Relaxed point defects in Ta3Rb3W13S32 (P-6m2)

Each is one defect in a periodic cell, named by the atoms that it adds and removes. Nearby atoms may have rearranged, and its site needn't be the most stable one. Unless it was free, the lattice is the bulk crystal's, which may come from another functional.

Ta in place of one Rb atom (Rb5S64Ta7W26, charge -2, atomic moments summing to 2.5 μB), loosely relaxed in r2SCAN+rVV10:
102
Lattice="6.4044 -11.0928 0 -6.4044 -11.0928 0 0 0 -17.1038" pbc="T T T"
W 0 -22.166 -17.061
W -1.587 -19.419 -17.074
Ta -3.209 -16.614 -17.096
W -1.598 -13.852 -17.088
W -3.24 -11.061 -17.071
Ta -0.009 -11.073 -17.096
W 3.231 -11.071 -17.073
W -1.619 -8.31 -17.058
W 1.613 -8.308 -17.085
W -0.003 -5.512 -17.057
W 1.573 -2.729 -17.071
Ta 3.196 -16.617 -17.001
W -4.792 -8.314 -17.038
W -1.588 -2.753 -17.037
S -1.554 -17.543 -15.551
S 1.622 -12.041 -15.55
S -0.007 -20.331 -15.503
S -0.025 -14.758 -15.476
S -3.214 -14.727 -15.53
S -4.819 -11.991 -15.505
S -1.646 -12.013 -15.528
S 4.809 -11.985 -15.502
S -3.201 -9.228 -15.49
S 0.012 -9.208 -15.52
S 3.204 -9.226 -15.525
S 1.588 -6.476 -15.519
S 0.002 -3.679 -15.493
S -1.522 -6.505 -15.405
S 1.54 -17.568 -15.333
S 3.184 -14.705 -15.338
Ta -3.163 -5.554 -13.973
Rb -3.166 -16.625 -12.855
Rb 0.009 -11.122 -12.855
S 1.585 -17.592 -10.176
S 3.211 -14.773 -10.176
S -1.584 -6.489 -10.176
S 0.001 -20.359 -10.145
S -1.564 -17.601 -10.143
S -3.206 -14.752 -10.138
S 0.003 -14.799 -10.143
S -4.814 -12.019 -10.142
S -1.641 -12.043 -10.14
S 1.645 -12.041 -10.143
S 4.817 -12.019 -10.146
S -3.205 -9.256 -10.141
S 3.21 -9.257 -10.136
S 0.004 -9.22 -10.145
S 1.576 -6.497 -10.147
S 0.001 -3.701 -10.141
W 0.016 -16.643 -8.593
W -1.59 -13.877 -8.578
W 1.604 -13.885 -8.594
W -3.227 -11.097 -8.58
Ta 0.001 -11.101 -8.583
W 3.231 -11.096 -8.584
W 4.815 -8.352 -8.584
W -4.809 -8.338 -8.594
W -1.611 -8.32 -8.592
W 1.617 -8.333 -8.582
Ta -3.198 -5.556 -8.605
Ta 3.204 -5.552 -8.583
W -0.009 -5.548 -8.592
W -1.592 -2.767 -8.595
W 1.587 -2.758 -8.58
W 0.004 -0.008 -8.586
S 0.007 -20.357 -7.033
S -1.56 -17.597 -7.027
S 1.578 -17.596 -7.028
S -3.207 -14.757 -7.019
S 0.01 -14.805 -7.035
S 3.211 -14.765 -7.032
S -4.818 -12.017 -7.024
S -1.637 -12.039 -7.017
S 1.644 -12.047 -7.027
S 4.819 -12.025 -7.033
S 3.212 -9.257 -7.03
S -3.206 -9.247 -7.04
S -0.002 -9.218 -7.024
S -1.579 -6.492 -7.023
S 1.572 -6.493 -7.022
S -0.005 -3.704 -7.04
Rb -3.185 -16.644 -4.253
Rb 0.015 -11.095 -4.252
Rb 3.195 -16.629 -4.242
S -0.041 -14.751 -1.591
S 0.014 -20.324 -1.505
S -1.556 -17.573 -1.538
S 1.586 -17.552 -1.484
S 3.197 -14.757 -1.482
S -3.23 -14.719 -1.543
S -4.83 -11.984 -1.523
S -1.661 -12.002 -1.542
S 1.647 -12.026 -1.538
S 4.815 -12.008 -1.505
S -3.222 -9.214 -1.512
S -0.01 -9.184 -1.542
S 3.216 -9.233 -1.528
S -1.605 -6.453 -1.488
S 1.557 -6.467 -1.543
S -0.023 -3.67 -1.509
W 0.009 -16.515 -0.001
W 1.51 -13.906 -0.001

Ta in place of one Rb atom (Rb5S64Ta7W26, charge -4), loosely relaxed in r2SCAN+rVV10:
102
Lattice="6.4044 -11.0928 0 -6.4044 -11.0928 0 0 0 -17.1038" pbc="T T T"
W -1.577 -19.428 -17.077
Ta -3.201 -16.629 -17.102
W 0.014 -16.534 -17.061
W -1.582 -13.866 -17.074
W 1.523 -13.914 -17.06
W -6.397 -11.085 -17.081
W -3.226 -11.076 -17.07
Ta -0.001 -11.084 -17.095
W 3.236 -11.086 -17.076
W -4.749 -8.364 -17.058
W -1.677 -8.346 -17.061
W 1.605 -8.314 -17.084
W -0.007 -5.446 -17.066
W -1.521 -2.783 -17.064
W 1.585 -2.745 -17.071
Ta 3.199 -16.626 -16.839
S 0.012 -20.352 -15.521
S -1.568 -17.567 -15.539
S -3.205 -14.746 -15.528
S -4.814 -12.001 -15.516
S -1.636 -12.024 -15.524
S 1.63 -12.03 -15.537
S 4.829 -12.007 -15.525
S -3.204 -9.258 -15.463
S -0.007 -9.216 -15.529
S 3.208 -9.235 -15.533
S 1.58 -6.465 -15.535
S 0.019 -3.673 -15.465
S -0.019 -14.77 -15.448
S 1.481 -17.629 -15.159
S 3.201 -14.648 -15.151
S -1.484 -6.532 -15.163
Ta -3.201 -5.543 -14.042
Rb -3.141 -16.626 -12.821
Rb 0.005 -11.148 -12.817
S -0.023 -14.757 -10.324
S -0.007 -20.357 -10.167
S 1.547 -17.574 -10.182
S 3.184 -14.753 -10.188
S -4.819 -12.008 -10.165
S 4.81 -12.003 -10.17
S -3.203 -9.238 -10.184
S -0.001 -9.213 -10.158
S 3.191 -9.234 -10.183
S -1.598 -6.472 -10.196
S 1.577 -6.483 -10.163
S 0.001 -3.687 -10.16
S -1.539 -17.586 -10.138
S -3.196 -14.74 -10.141
S 1.645 -12.053 -10.139
S -1.654 -12.047 -10.138
Ta -3.197 -16.639 -8.596
Ta 3.188 -16.637 -8.624
W 0.006 -16.448 -8.609
W 1.471 -13.951 -8.611
W -1.493 -13.931 -8.593
W 4.817 -13.833 -8.622
W -3.254 -11.053 -8.601
Ta -0.004 -11.093 -8.597
W 6.402 -11.094 -8.609
W 3.246 -11.05 -8.604
W -4.808 -8.369 -8.622
W 4.795 -8.384 -8.604
W -1.623 -8.311 -8.615
W 1.615 -8.321 -8.598
W -0.013 -5.535 -8.613
W 1.576 -2.736 -8.599
S 0.003 -20.355 -7.057
S -1.535 -17.587 -7.06
S 1.541 -17.585 -7.069
S 3.19 -14.743 -7.064
S 1.647 -12.056 -7.06
S 4.814 -12.012 -7.053
S -0.014 -3.69 -7.061
S -3.201 -14.744 -7.042
S -4.825 -12.004 -7.04
S -1.652 -12.04 -7.047
S -3.207 -9.224 -7.038
S -0.011 -9.209 -7.044
S 3.195 -9.237 -7.02
S -1.595 -6.476 -7.048
S 1.569 -6.478 -7.037
S -0.006 -14.767 -6.882
Rb -3.138 -16.653 -4.307
Rb 3.134 -16.615 -4.28
Rb 0.032 -11.135 -4.309
S 0.02 -20.329 -1.519
S -1.535 -17.581 -1.533
S -0.007 -14.776 -1.546
S -3.205 -14.737 -1.544
S 1.656 -12.051 -1.529
S -4.814 -12 -1.53
S -1.641 -12.024 -1.542
S 4.816 -12.021 -1.52
S -3.206 -9.247 -1.528
S -0.016 -9.186 -1.538
S 3.213 -9.239 -1.523
S 1.552 -6.475 -1.543
S 0.013 -3.676 -1.535
S 1.633 -17.546 -1.4
S 3.21 -14.812 -1.399
S -1.641 -6.438 -1.408

Ta in place of one Rb atom (Rb5S64Ta7W26, charge +1, atomic moments summing to 2.1 μB), loosely relaxed in r2SCAN+rVV10:
102
Lattice="6.4044 -11.0928 0 -6.4044 -11.0928 0 0 0 -17.1038" pbc="T T T"
W 0.007 -16.627 -16.961
W -1.595 -13.864 -16.997
W 1.596 -13.872 -16.962
W -3.234 -11.08 -16.984
Ta -0.002 -11.086 -16.99
W 3.227 -11.082 -16.98
W 6.4 -11.086 -16.969
W -1.622 -8.31 -16.961
W 1.611 -8.32 -16.993
W 4.809 -8.339 -16.98
W -0.013 -5.528 -16.961
Ta 3.198 -5.543 -16.99
W 1.578 -2.746 -16.984
W 1.591 -19.422 -16.949
Ta 3.199 -16.634 -16.949
W 4.81 -13.845 -16.949
S -0.012 -20.347 -15.409
S -1.571 -17.592 -15.428
S 1.579 -17.572 -15.369
S -0.014 -14.78 -15.422
S 3.201 -14.764 -15.371
S -3.21 -14.737 -15.443
S -4.818 -12.007 -15.422
S -1.651 -12.034 -15.443
S 1.643 -12.026 -15.429
S 4.809 -11.998 -15.409
S -3.209 -9.251 -15.413
S 0.004 -9.203 -15.431
S 3.201 -9.241 -15.432
S -1.594 -6.473 -15.371
S 1.569 -6.492 -15.429
S 0.005 -3.684 -15.414
Rb -3.203 -16.614 -12.874
Rb -0.021 -11.104 -12.874
Ta -3.203 -5.55 -11.884
S 1.54 -17.61 -10.379
S 3.209 -14.718 -10.378
S -1.535 -6.512 -10.377
S -0.004 -20.366 -10.273
S -1.576 -17.596 -10.255
S -0.027 -14.778 -10.279
S -4.807 -12.018 -10.261
S 1.639 -12.029 -10.256
S 4.824 -12.005 -10.274
S -3.201 -9.284 -10.286
S 0.012 -9.223 -10.25
S 1.587 -6.497 -10.252
S 0.033 -3.683 -10.286
S -3.202 -14.747 -10.239
S -1.641 -12.043 -10.24
S 3.207 -9.252 -10.248
Ta -3.199 -5.551 -8.771
W -1.583 -19.439 -8.705
Ta -3.2 -16.641 -8.687
W 0.014 -16.613 -8.731
W -1.593 -13.872 -8.685
W 1.582 -13.893 -8.73
W -6.396 -11.099 -8.711
W -3.226 -11.096 -8.698
Ta 0.002 -11.097 -8.688
W 3.233 -11.1 -8.705
W -4.784 -8.351 -8.742
W -1.635 -8.333 -8.729
W 1.612 -8.327 -8.689
W -0.006 -5.513 -8.729
W -1.564 -2.776 -8.741
W 1.59 -2.753 -8.698
S 0.024 -20.348 -7.165
S 1.602 -17.583 -7.197
S 0.015 -14.804 -7.156
S 3.216 -14.787 -7.199
S 4.823 -12.037 -7.163
S -3.211 -9.241 -7.165
S -1.601 -6.474 -7.19
S -0.009 -3.697 -7.164
S -1.544 -17.589 -7.144
S -3.21 -14.755 -7.121
S 1.648 -12.06 -7.144
S -4.819 -12.011 -7.14
S -1.637 -12.031 -7.122
S 3.218 -9.257 -7.15
S -0.018 -9.207 -7.137
S 1.557 -6.479 -7.135
Rb 3.197 -16.635 -4.203
Rb 0.018 -11.086 -4.216
Rb 3.208 -5.564 -4.216
S -1.647 -12.022 -1.45
S 0.008 -20.344 -1.417
S -1.559 -17.585 -1.435
S 1.573 -17.586 -1.412
S 0.011 -14.795 -1.423
S 3.21 -14.751 -1.411
S -3.218 -14.746 -1.45
S -4.828 -12.001 -1.432
S 1.642 -12.039 -1.434
S 4.816 -12.017 -1.418
S -3.218 -9.228 -1.411
S -0.016 -9.201 -1.441
S 3.21 -9.246 -1.435
S -1.586 -6.477 -1.419
S 1.558 -6.475 -1.443
S -0.019 -3.688 -1.411

Ta in place of one Rb atom (Rb5S64Ta7W26, charge -1, atomic moments summing to 3.2 μB), loosely relaxed in r2SCAN+rVV10:
102
Lattice="6.4044 -11.0928 0 -6.4044 -11.0928 0 0 0 -17.1038" pbc="T T T"
W -0.001 -22.167 -17.067
W -1.589 -19.418 -17.07
W 1.593 -19.415 -17.052
Ta -3.204 -16.621 -17.074
W 0.004 -16.611 -17.056
W -1.594 -13.854 -17.078
W 1.592 -13.857 -17.058
W -4.822 -13.828 -17.074
W 4.815 -13.83 -17.053
W -3.231 -11.069 -17.073
Ta -0.002 -11.075 -17.074
W 3.228 -11.072 -17.07
W -1.618 -8.306 -17.056
W 1.612 -8.308 -17.074
W -0.006 -5.515 -17.056
Ta 3.2 -16.619 -17.044
S -0.007 -20.339 -15.504
S -1.573 -17.577 -15.51
S -0.008 -14.768 -15.504
S -3.21 -14.727 -15.519
S -4.816 -11.994 -15.514
S -1.646 -12.018 -15.519
S 1.64 -12.01 -15.511
S 4.816 -11.986 -15.505
S -3.209 -9.237 -15.502
S 0.004 -9.199 -15.509
S 3.207 -9.23 -15.523
S 1.577 -6.475 -15.508
S 0.004 -3.67 -15.505
S 1.551 -17.581 -15.402
S 3.205 -14.718 -15.416
S -1.566 -6.476 -15.425
Ta 3.183 -16.617 -13.907
Rb -3.188 -16.618 -12.83
Rb -0.01 -11.106 -12.831
S 1.579 -17.591 -10.173
S 3.209 -14.769 -10.173
S -1.585 -6.487 -10.175
S -0.001 -20.358 -10.148
S -1.566 -17.599 -10.145
S -3.208 -14.752 -10.137
S -0.001 -14.797 -10.143
S -4.816 -12.017 -10.143
S -1.643 -12.041 -10.14
S 1.644 -12.039 -10.146
S 4.816 -12.016 -10.149
S -3.208 -9.255 -10.144
S 3.209 -9.254 -10.138
S 0.002 -9.216 -10.146
S 1.573 -6.496 -10.148
S 0.001 -3.697 -10.144
W 0.009 -16.64 -8.595
W -1.591 -13.875 -8.58
W 1.6 -13.88 -8.597
W -3.228 -11.092 -8.584
Ta 0.001 -11.097 -8.585
W 3.229 -11.094 -8.588
W -4.81 -8.34 -8.598
W -1.615 -8.323 -8.597
W 1.615 -8.331 -8.585
W 4.813 -8.349 -8.587
Ta -3.201 -5.553 -8.604
Ta 3.202 -5.553 -8.584
W -0.007 -5.541 -8.596
W -1.591 -2.763 -8.599
W 1.583 -2.758 -8.584
W 0 -0.005 -8.589
S 0.005 -20.356 -7.036
S -1.562 -17.596 -7.028
S 1.573 -17.596 -7.033
S -3.21 -14.756 -7.023
S 0.009 -14.801 -7.037
S 3.21 -14.76 -7.037
S -4.819 -12.015 -7.029
S -1.64 -12.036 -7.021
S 1.643 -12.044 -7.03
S 4.817 -12.022 -7.036
S 3.21 -9.255 -7.033
S -3.209 -9.246 -7.042
S -0.004 -9.216 -7.028
S -1.578 -6.491 -7.031
S 1.569 -6.491 -7.025
S -0.007 -3.699 -7.042
Rb -3.194 -16.643 -4.27
Rb 3.195 -16.629 -4.268
Rb 0.012 -11.087 -4.271
S 0.006 -20.331 -1.518
S -1.561 -17.572 -1.526
S 1.577 -17.569 -1.497
S 0.007 -14.78 -1.518
S -3.212 -14.731 -1.533
S 3.208 -14.742 -1.498
S -4.821 -11.991 -1.526
S -1.643 -12.013 -1.533
S 1.642 -12.024 -1.525
S 4.817 -12 -1.518
S -3.212 -9.22 -1.511
S -0.008 -9.192 -1.528
S 3.21 -9.232 -1.52
S -1.585 -6.465 -1.502
S 1.565 -6.467 -1.529
S -0.011 -3.677 -1.511

Ta in place of one Rb atom (Rb5S64Ta7W26, charge -3, atomic moments summing to 0.6 μB), relaxed in r2SCAN+rVV10:
102
Lattice="6.4044 -11.0928 0 -6.4044 -11.0928 0 0 0 -17.1038" pbc="T T T"
W -1.578 -19.426 -17.088
W 0.018 -16.532 -17.081
W -1.586 -13.862 -17.083
W 1.524 -13.915 -17.08
W -6.398 -11.083 -17.091
W -3.231 -11.072 -17.079
W 3.235 -11.082 -17.087
W -4.748 -8.353 -17.077
W -1.683 -8.341 -17.078
W 1.605 -8.312 -17.094
W -0.013 -5.442 -17.085
W -1.527 -2.783 -17.083
W 1.581 -2.739 -17.081
Ta 3.193 -16.623 -16.874
S -1.563 -17.562 -15.552
S 1.569 -6.462 -15.55
S 0.014 -20.345 -15.535
S -0.013 -14.771 -15.463
S -3.208 -14.739 -15.536
S -4.818 -11.997 -15.523
S -1.64 -12.021 -15.531
S 1.631 -12.033 -15.55
S 4.825 -12.009 -15.539
S -3.207 -9.247 -15.476
S -0.012 -9.206 -15.543
S 3.208 -9.233 -15.543
S 0.008 -3.674 -15.48
S 1.492 -17.618 -15.198
S 3.199 -14.659 -15.193
S -1.502 -6.522 -15.203
Ta 3.197 -16.631 -14.032
Rb -3.192 -16.63 -12.897
Rb 0.002 -11.099 -12.894
S -0.004 -20.351 -10.154
S -1.57 -17.592 -10.151
S 1.584 -17.581 -10.191
S 3.205 -14.767 -10.186
S 1.639 -12.032 -10.151
S 4.814 -12.009 -10.153
S 0 -9.213 -10.151
S -1.59 -6.48 -10.187
S 1.573 -6.488 -10.152
S -0.001 -14.792 -10.148
S -3.21 -14.743 -10.147
S -4.816 -12.012 -10.149
S -1.644 -12.034 -10.149
S -3.21 -9.248 -10.148
S 3.205 -9.249 -10.141
S -0.005 -3.693 -10.147
W 1.589 -19.416 -8.602
Ta -3.203 -16.633 -8.588
W 0.018 -16.643 -8.601
W -1.598 -13.867 -8.583
W 1.604 -13.877 -8.599
W 4.804 -13.853 -8.601
W -6.402 -11.092 -8.592
W -3.229 -11.093 -8.586
Ta -0.005 -11.093 -8.588
W 3.226 -11.09 -8.59
W -1.614 -8.311 -8.599
W 1.61 -8.325 -8.587
W 4.812 -8.344 -8.59
Ta -3.204 -5.549 -8.611
W -0.016 -5.542 -8.599
W 1.584 -2.751 -8.586
S 0.004 -20.348 -7.039
S -1.564 -17.588 -7.033
S 1.577 -17.586 -7.029
S 0.006 -14.799 -7.043
S 3.207 -14.761 -7.034
S -3.212 -14.748 -7.022
S -4.82 -12.01 -7.03
S -1.641 -12.03 -7.019
S 1.639 -12.039 -7.031
S 4.816 -12.017 -7.038
S -3.212 -9.239 -7.047
S -0.007 -9.212 -7.028
S 3.208 -9.249 -7.036
S -1.585 -6.483 -7.028
S 1.568 -6.482 -7.028
S -0.011 -3.696 -7.046
Rb -3.187 -16.653 -4.217
Rb 3.198 -16.629 -4.189
Rb 0.022 -11.087 -4.215
S -0.017 -14.77 -1.563
S 0.015 -3.668 -1.552
S 0.018 -20.327 -1.53
S -1.538 -17.579 -1.541
S -3.209 -14.728 -1.548
S -4.815 -11.997 -1.539
S -1.646 -12.022 -1.546
S 1.655 -12.047 -1.537
S 4.815 -12.015 -1.532
S -3.21 -9.251 -1.545
S -0.017 -9.182 -1.544
S 3.212 -9.236 -1.535
S 1.55 -6.474 -1.548
S 1.627 -17.544 -1.433
S 3.207 -14.805 -1.429
S -1.638 -6.439 -1.432
Ta -3.202 -16.624 -0.005
Ta -0.004 -11.082 0.001

Ta in place of one S atom (Rb6S63Ta7W26, charge +1), loosely relaxed in r2SCAN+rVV10:
102
Lattice="6.4044 -11.0928 0 -6.4044 -11.0928 0 0 0 -17.1038" pbc="T T T"
W -0.037 -16.612 -17.051
Ta 3.173 -16.621 -17.078
W -1.634 -13.843 -17.086
W 1.559 -13.846 -17.05
W 4.778 -13.824 -17.1
W -6.33 -11.134 -17.085
Ta -0.036 -11.071 -17.069
W -1.645 -8.319 -17.1
W 1.592 -8.313 -17.056
W -0.021 -5.508 -17.1
Ta 3.162 -5.521 -17.069
W 3.226 -11.074 -17.042
W 4.798 -8.348 -17.044
S -3.28 -9.287 -15.595
S -0.003 -3.613 -15.591
S 0.038 -20.395 -15.514
S -1.603 -17.577 -15.497
S 1.545 -17.58 -15.517
S -0.046 -14.764 -15.507
S 3.188 -14.735 -15.517
S -3.302 -14.631 -15.493
S -1.787 -12.008 -15.493
S 1.613 -12.011 -15.496
S 4.876 -12.021 -15.512
S -0.045 -9.192 -15.513
S 3.19 -9.237 -15.49
S -1.595 -6.476 -15.533
S 1.532 -6.46 -15.512
Ta -4.36 -12.268 -15.327
Rb 3.197 -16.637 -12.779
Rb 0.088 -11.052 -12.758
Rb 3.211 -5.642 -12.759
S 0.011 -20.36 -10.106
S -1.552 -17.601 -10.102
S 1.577 -17.6 -10.104
S -3.197 -14.757 -10.111
S 0.013 -14.798 -10.103
S 3.221 -14.753 -10.103
S -4.805 -12.017 -10.11
S -1.629 -12.039 -10.112
S 1.658 -12.042 -10.102
S 4.828 -12.017 -10.107
S -3.198 -9.253 -10.102
S 3.22 -9.255 -10.099
S 0.011 -9.214 -10.101
S -1.562 -6.494 -10.107
S 1.579 -6.497 -10.103
S 0.01 -3.698 -10.102
W -4.808 -13.852 -8.552
W -1.581 -13.876 -8.551
W -6.392 -11.099 -8.55
W -3.215 -11.094 -8.552
W -1.58 -19.445 -8.547
Ta -3.191 -16.646 -8.547
W 0.013 -16.636 -8.546
W 1.604 -13.878 -8.546
Ta 0.012 -11.099 -8.547
W 3.243 -11.094 -8.547
W -4.801 -8.352 -8.547
W -1.606 -8.331 -8.546
W 1.627 -8.333 -8.544
Ta -3.19 -5.553 -8.545
W 0.009 -5.536 -8.546
W -1.571 -2.757 -8.547
S 0.012 -20.363 -6.99
S -1.553 -17.601 -6.99
S 1.577 -17.601 -6.987
S -3.198 -14.754 -6.991
S 0.009 -14.796 -6.993
S 3.222 -14.753 -6.989
S -4.804 -12.018 -6.995
S -1.632 -12.04 -6.99
S 1.657 -12.041 -6.99
S 4.832 -12.016 -6.99
S -3.199 -9.258 -6.995
S 3.222 -9.256 -6.992
S 0.009 -9.218 -6.987
S -1.562 -6.495 -6.983
S 1.582 -6.494 -6.985
S 0.013 -3.694 -6.996
Rb 3.199 -16.637 -4.294
Rb 0.062 -11.083 -4.311
Rb 3.224 -5.602 -4.31
S -4.835 -12 -1.68
S -3.164 -14.775 -1.596
S -1.59 -12.057 -1.599
S -3.257 -9.134 -1.62
S -0.121 -3.704 -1.617
S -0.029 -20.356 -1.518
S -1.603 -17.595 -1.496
S 1.519 -17.547 -1.53
S -0.021 -14.778 -1.497
S 3.148 -14.727 -1.528
S 1.631 -12.004 -1.497
S 4.803 -11.985 -1.518
S -0.007 -9.207 -1.529
S 3.198 -9.242 -1.488
S -1.598 -6.474 -1.539
S 1.565 -6.484 -1.53
W -3.216 -11.05 -0.163
W 1.555 -2.778 -0.159
W 1.553 -19.407 0

Ta in place of one S atom (Rb6S63Ta7W26, charge -1, atomic moments summing to 1.3 μB), loosely relaxed in r2SCAN+rVV10:
102
Lattice="6.4044 -11.0928 0 -6.4044 -11.0928 0 0 0 -17.1038" pbc="T T T"
W -0.011 -16.644 -17.061
W -1.573 -13.908 -17.087
W 1.586 -13.897 -17.073
W -4.832 -13.747 -17.09
Ta -0.017 -11.12 -17.084
W 3.239 -11.121 -17.088
W -1.619 -8.352 -17.079
W 4.82 -8.359 -17.08
W 1.611 -8.344 -17.059
Ta -3.202 -5.569 -17.065
W 0.002 -5.533 -17.056
W -1.588 -2.789 -17.102
Ta 3.186 -5.541 -17.05
S -1.737 -12.059 -15.562
S 4.9 -12.047 -15.569
S 0.078 -20.471 -15.53
S -1.572 -17.616 -15.498
S 1.563 -17.633 -15.522
S 0.001 -14.809 -15.5
S 3.212 -14.763 -15.519
S -3.246 -14.678 -15.522
S 1.643 -12.051 -15.521
S -3.281 -9.356 -15.538
S 3.222 -9.282 -15.526
S -0.011 -9.244 -15.512
S -1.577 -6.514 -15.499
S 1.566 -6.5 -15.489
S 0.026 -3.63 -15.526
Ta -4.803 -11.497 -15.23
Rb -3.209 -16.57 -12.855
Rb -0.019 -11.158 -12.861
Rb 3.191 -16.615 -12.846
S 0.002 -20.348 -10.106
S -1.567 -17.584 -10.107
S 1.568 -17.586 -10.106
S 0.003 -14.787 -10.103
S -3.205 -14.742 -10.102
S 3.21 -14.745 -10.103
S -4.814 -12.005 -10.107
S -1.64 -12.031 -10.106
S 1.644 -12.03 -10.106
S 4.819 -12.007 -10.105
S -3.207 -9.245 -10.103
S 0.003 -9.212 -10.112
S 3.212 -9.242 -10.099
S -1.571 -6.482 -10.11
S 1.577 -6.482 -10.109
S 0.002 -3.684 -10.097
W -1.611 -8.322 -8.55
W -1.589 -19.429 -8.547
Ta -3.201 -16.634 -8.545
W 0.001 -16.622 -8.545
W -1.587 -13.867 -8.543
W 1.594 -13.867 -8.544
W -4.815 -13.837 -8.546
W -6.401 -11.088 -8.548
W -3.227 -11.083 -8.548
Ta 0.002 -11.088 -8.547
W 3.231 -11.082 -8.547
W -4.809 -8.34 -8.548
W 1.615 -8.321 -8.548
Ta -3.2 -5.543 -8.546
W 0.003 -5.528 -8.547
W -1.585 -2.748 -8.545
S 0.002 -20.349 -6.991
S -1.567 -17.586 -6.983
S 1.569 -17.588 -6.986
S 0.004 -14.787 -6.986
S -3.207 -14.744 -6.985
S 3.211 -14.747 -6.984
S -4.814 -12.004 -6.989
S -1.64 -12.027 -6.985
S 1.644 -12.028 -6.988
S 4.82 -12.005 -6.989
S -3.206 -9.244 -6.995
S 0.002 -9.209 -6.988
S 3.211 -9.242 -6.996
S -1.571 -6.485 -6.986
S 1.576 -6.484 -6.983
S 0.003 -3.685 -6.995
Rb -3.212 -16.607 -4.206
Rb 0.035 -11.085 -4.233
Rb -3.194 -5.578 -4.22
S -4.823 -12.008 -1.662
S -0.013 -20.299 -1.602
S -1.583 -12.113 -1.61
S 4.749 -12.088 -1.616
S -3.195 -9.187 -1.608
S -1.593 -17.594 -1.51
S 1.557 -17.581 -1.533
S -3.227 -14.75 -1.518
S 0.011 -14.83 -1.536
S 3.189 -14.788 -1.535
S 1.635 -12.055 -1.526
S 3.205 -9.257 -1.516
S 0.005 -9.225 -1.525
S -1.558 -6.499 -1.516
S 1.572 -6.497 -1.505
S 0.015 -3.703 -1.523
W -3.211 -11.084 -0.141
W 6.377 -11.1 -0.138
W -4.808 -8.362 -0.017

W in place of one Rb atom (Rb5S64Ta6W27, charge +1), loosely relaxed in r2SCAN+rVV10:
102
Lattice="6.4044 -11.0928 0 -6.4044 -11.0928 0 0 0 -17.1038" pbc="T T T"
W 1.592 -19.424 -17.011
W 0.008 -16.629 -17.02
Ta 3.202 -16.636 -17.014
W -1.593 -13.867 -17.044
W 1.599 -13.873 -17.02
W 4.813 -13.846 -17.012
W -3.232 -11.082 -17.035
Ta 0 -11.088 -17.04
W 3.229 -11.084 -17.033
W 6.403 -11.088 -17.026
W -1.618 -8.312 -17.019
W 1.615 -8.323 -17.042
W 4.812 -8.342 -17.033
W -0.01 -5.531 -17.02
Ta 3.2 -5.545 -17.04
W 1.58 -2.748 -17.036
S -0.006 -20.349 -15.467
S -1.566 -17.593 -15.479
S -0.007 -14.784 -15.477
S -3.209 -14.74 -15.49
S -4.817 -12.008 -15.475
S -1.647 -12.034 -15.489
S 1.646 -12.029 -15.48
S 4.813 -12.003 -15.466
S -3.208 -9.249 -15.471
S 0.004 -9.205 -15.481
S 3.206 -9.244 -15.483
S 1.57 -6.492 -15.479
S 0.003 -3.687 -15.472
S 1.581 -17.576 -15.439
S 3.205 -14.764 -15.441
S -1.591 -6.475 -15.439
Rb -3.198 -16.627 -12.898
Rb -0.009 -11.102 -12.898
W -3.198 -5.549 -11.607
S 0.004 -20.358 -10.236
S -1.565 -17.59 -10.226
S 1.609 -17.565 -10.245
S -0.009 -14.788 -10.228
S 3.207 -14.799 -10.238
S -3.207 -14.748 -10.215
S -4.813 -12.016 -10.227
S -1.643 -12.039 -10.215
S 1.639 -12.042 -10.224
S 4.82 -12.014 -10.235
S -3.206 -9.257 -10.235
S 3.206 -9.251 -10.228
S -0.003 -9.215 -10.224
S -1.613 -6.465 -10.233
S 1.573 -6.49 -10.225
S 0.009 -3.691 -10.233
W 0.011 -16.617 -8.675
W -1.593 -13.872 -8.658
W 1.582 -13.889 -8.672
W -6.401 -11.096 -8.678
W -3.228 -11.088 -8.668
Ta 0.001 -11.094 -8.665
W 3.23 -11.093 -8.677
W -4.794 -8.345 -8.685
W -1.631 -8.327 -8.675
W 1.613 -8.328 -8.668
W 4.816 -8.346 -8.678
W -0.007 -5.519 -8.674
Ta 3.202 -5.549 -8.664
W -1.572 -2.77 -8.682
W 1.584 -2.756 -8.667
Ta -3.204 -5.547 -8.574
S 0.003 -20.354 -7.127
S -1.567 -17.598 -7.112
S 1.55 -17.608 -7.085
S -3.211 -14.756 -7.099
S 0 -14.796 -7.105
S 3.213 -14.729 -7.085
S -4.819 -12.01 -7.113
S -1.64 -12.03 -7.102
S 1.645 -12.036 -7.111
S 4.819 -12.013 -7.124
S 3.213 -9.252 -7.125
S -3.213 -9.248 -7.115
S -0.001 -9.215 -7.107
S -1.556 -6.5 -7.08
S 1.576 -6.491 -7.104
S -0.002 -3.691 -7.111
Rb 3.196 -16.635 -4.198
Rb 0.009 -11.09 -4.219
Rb 3.209 -5.555 -4.22
S 0.007 -20.347 -1.475
S -1.56 -17.588 -1.487
S 1.57 -17.59 -1.475
S 0.009 -14.794 -1.478
S -3.214 -14.746 -1.497
S 3.211 -14.748 -1.474
S -4.823 -12.004 -1.486
S -1.645 -12.026 -1.497
S 1.645 -12.038 -1.487
S 4.818 -12.015 -1.476
S -3.214 -9.234 -1.469
S -0.009 -9.204 -1.491
S 3.211 -9.247 -1.487
S -1.579 -6.482 -1.48
S 1.564 -6.48 -1.493
S -0.012 -3.689 -1.47
